Relaxed crystal structures

Ba2AlTaO6 (R-3m), relaxed in r2SCAN:
{"group": "R-3m", "cell": {"a": 5.739, "c": 28.206}, "sites": [["Ba", "6c", 0, 0, 0.1278], ["Ba", "6c", 0, 0, 0.2836], ["Al", "6c", 0, 0, 0.4054], ["Ta", "3a", 0, 0, 0], ["Ta", "3b", 0, 0, 0.5], ["O", "18h", 0.152, 0.848, 0.4549], ["O", "18h", 0.1661, 0.8339, 0.6266]]}

Ba2AlTaO6 (P63/mmc), relaxed in r2SCAN:
{"group": "P6_3/mmc", "cell": {"a": 5.694, "c": 18.626}, "sites": [["Ba", "2a", 0, 0, 0], ["Ba", "4f", "1/3", "2/3", 0.1449], ["Ba", "2d", "2/3", "1/3", 0.25], ["Ta", "4f", "2/3", "1/3", 0.0653], ["Al", "4e", 0, 0, 0.184], ["O", "6g", 0.5, 0, 0], ["O", "12k", 0.8341, 0.6682, 0.1225], ["O", "6h", 0.1475, 0.295, 0.25]]}

Ba2AlTaO6 (P-3m1), relaxed in r2SCAN:
{"group": "P-3m1", "cell": {"a": 5.717, "c": 13.911}, "sites": [["Ba", "2c", 0, 0, 0.2498], ["Ba", "2d", "1/3", "2/3", 0.0997], ["Ba", "2d", "1/3", "2/3", 0.4027], ["Ta", "1a", 0, 0, 0], ["Al", "1b", 0, 0, 0.5], ["Al", "2d", "1/3", "2/3", 0.8489], ["Ta", "2d", "1/3", "2/3", 0.6542], ["O", "6i", 0.5175, 0.4825, 0.2485], ["O", "6i", 0.8323, 0.1677, 0.0813], ["O", "6i", 0.8369, 0.1631, 0.4207]]}

Ba2GaTaO6 (P-3m1), relaxed in r2SCAN:
{"group": "P-3m1", "cell": {"a": 5.777, "c": 14.106}, "sites": [["Ba", "2c", 0, 0, 0.2509], ["Ba", "2d", "1/3", "2/3", 0.1022], ["Ba", "2d", "1/3", "2/3", 0.4048], ["Ta", "1a", 0, 0, 0], ["Ga", "1b", 0, 0, 0.5], ["Ga", "2d", "1/3", "2/3", 0.8503], ["Ta", "2d", "1/3", "2/3", 0.6557], ["O", "6i", 0.5148, 0.4852, 0.2511], ["O", "6i", 0.836, 0.164, 0.0806], ["O", "6i", 0.8337, 0.1663, 0.419]]}
